Relaxed structures: Im-3m Ta(110) on P-1 Mg2V2O7(001)

7 cells of Ta(110) on 2 of Mg2V2O7(001), with [1-1-3] along [010]; the film is strained by +1.1% and −3.7% in the plane and +1.8% along its normal. The learned potential PET-MAD placed the film on the substrate, for up to three pairs of terminations. DFT then relaxed up to 6 Å on each side of the interface, with the rest of the substrate held and the rest of the film rigid, and the same atoms of each slab alone.

The interface (Mg16O56Ta35V16), relaxed in r2SCAN+rVV10:
123
Lattice="-0.7843 5.3092 0 -9.846 0 0 0 0 43.2" pbc="T T F"
O -7.211 3.109 6.631
O -2.288 3.109 6.631
O -8.874 0.848 6.899
O -3.951 0.848 6.899
Mg -5.816 4.484 7.21
Mg -0.893 4.484 7.21
V -8.295 2.268 7.588
V -3.372 2.268 7.588
O -9.565 3.264 8.17
O -4.642 3.264 8.17
O -6.968 5.15 8.58
O -2.045 5.15 8.58
O -7.607 2.033 9.254
O -2.685 2.033 9.254
V -6.643 0.669 9.904
V -1.72 0.669 9.904
Mg -9.108 3.04 10.396
Mg -4.185 3.04 10.396
O -5.254 1.285 10.682
O -0.331 1.285 10.682
O -8.37 4.901 10.837
O -3.447 4.901 10.837
O -5.662 3.85 11.668
O -0.739 3.85 11.668
O -7.935 2.145 11.92
O -3.012 2.145 11.92
Mg -9.002 0.385 12.13
Mg -4.079 0.385 12.13
V -6.58 2.856 12.693
V -1.657 2.856 12.693
O -5.529 1.557 13.387
O -0.606 1.557 13.387
O -7.079 3.76 13.968
O -2.156 3.76 13.968
O -9.462 5.254 14.139
O -4.539 5.254 14.139
V -9.758 1.019 14.941
V -4.835 1.019 14.941
Mg -8.284 4.243 15.451
Mg -3.361 4.243 15.451
O -8.972 2.345 15.619
O -4.049 2.345 15.619
O -6.267 0.575 15.871
O -1.344 0.575 15.871
O -9.609 5.246 16.711
O -4.686 5.246 16.711
O -6.904 3.476 16.963
O -1.981 3.476 16.963
Mg -7.592 1.578 17.131
Mg -2.669 1.578 17.131
V -6.118 4.802 17.641
V -1.195 4.802 17.641
O -6.414 0.567 18.443
O -1.491 0.567 18.443
O -8.797 2.061 18.614
O -3.874 2.061 18.614
O -10.347 4.264 19.195
O -5.424 4.264 19.195
V -9.296 2.966 19.889
V -4.373 2.966 19.889
Mg -6.089 0.127 20.452
Mg -1.166 0.127 20.452
O -8.001 3.712 20.747
O -3.043 3.707 20.695
O -5.294 1.963 20.918
O -0.421 2.008 20.918
O -7.63 0.933 21.493
O -2.648 0.963 21.649
Mg -6.786 2.765 22.039
Mg -1.883 2.837 22.116
O -5.795 4.564 22.058
O -0.889 4.625 22.211
V -9.177 5.291 22.668
V -4.379 5.307 22.673
O -3.246 4.182 23.465
O -8.116 4.207 23.625
O -6.624 1.924 23.802
O -9.003 1.082 23.883
Mg -0.984 0.271 24.021
O -4.168 1.031 23.981
O -1.813 2.096 24.049
Mg -5.995 0.203 24.521
V -3.346 2.608 24.712
V -7.962 2.448 24.827
O -9.528 2.877 25.875
O -6.763 3.582 25.924
O -4.09 4.06 25.94
O -1.461 5.067 25.898
Ta -9.285 1.054 27.106
Ta -2.222 0.26 27.209
Ta -6.569 1.819 27.223
Ta -1.19 3.355 27.168
Ta -8.36 4.108 27.24
Ta -5.665 4.816 27.237
Ta -3.852 2.502 27.287
Ta -10.529 4.838 29.547
Ta -7.031 0.274 29.581
Ta -4.321 0.984 29.62
Ta -1.643 1.787 29.567
Ta -8.795 2.547 29.563
Ta -6.093 3.282 29.601
Ta -3.371 4.067 29.599
Ta -2.091 0.255 31.949
Ta -9.236 1.013 31.949
Ta -6.534 1.772 31.949
Ta -3.833 2.53 31.949
Ta -1.132 3.289 31.949
Ta -8.277 4.047 31.949
Ta -5.576 4.806 31.949
Ta -7.013 0.254 34.343
Ta -4.312 1.012 34.343
Ta -1.611 1.771 34.343
Ta -8.756 2.529 34.343
Ta -6.054 3.288 34.343
Ta -3.353 4.046 34.343
Ta -10.498 4.804 34.343
Ta -2.088 0.252 36.597
Ta -9.233 1.011 36.597
Ta -6.532 1.769 36.597
Ta -3.831 2.527 36.597
Ta -1.13 3.286 36.597
Ta -8.275 4.044 36.597
Ta -5.574 4.803 36.597

The strained slab of Im-3m Ta(110) alone (Ta35), relaxed in r2SCAN+rVV10:
35
Lattice="-0.7843 5.3092 0 -9.846 0 0 0 0 22.4" pbc="T T F"
Ta -2.111 0.312 6.547
Ta -9.256 1.071 6.547
Ta -6.555 1.829 6.547
Ta -3.854 2.589 6.547
Ta -1.153 3.345 6.547
Ta -8.298 4.106 6.547
Ta -5.597 4.862 6.547
Ta -7.035 0.312 8.846
Ta -4.333 1.071 8.845
Ta -1.632 1.829 8.846
Ta -8.777 2.588 8.845
Ta -6.076 3.346 8.845
Ta -3.375 4.105 8.846
Ta -10.52 4.863 8.845
Ta -2.111 0.312 11.202
Ta -9.256 1.071 11.202
Ta -6.555 1.829 11.202
Ta -3.854 2.588 11.202
Ta -1.153 3.346 11.202
Ta -8.298 4.104 11.202
Ta -5.597 4.863 11.202
Ta -7.034 0.311 13.596
Ta -4.332 1.07 13.596
Ta -1.631 1.828 13.596
Ta -8.776 2.587 13.596
Ta -6.075 3.345 13.596
Ta -3.374 4.104 13.596
Ta -10.519 4.862 13.596
Ta -2.109 0.31 15.849
Ta -9.254 1.068 15.849
Ta -6.553 1.827 15.849
Ta -3.852 2.585 15.849
Ta -1.151 3.344 15.849
Ta -8.296 4.102 15.849
Ta -5.595 4.86 15.849
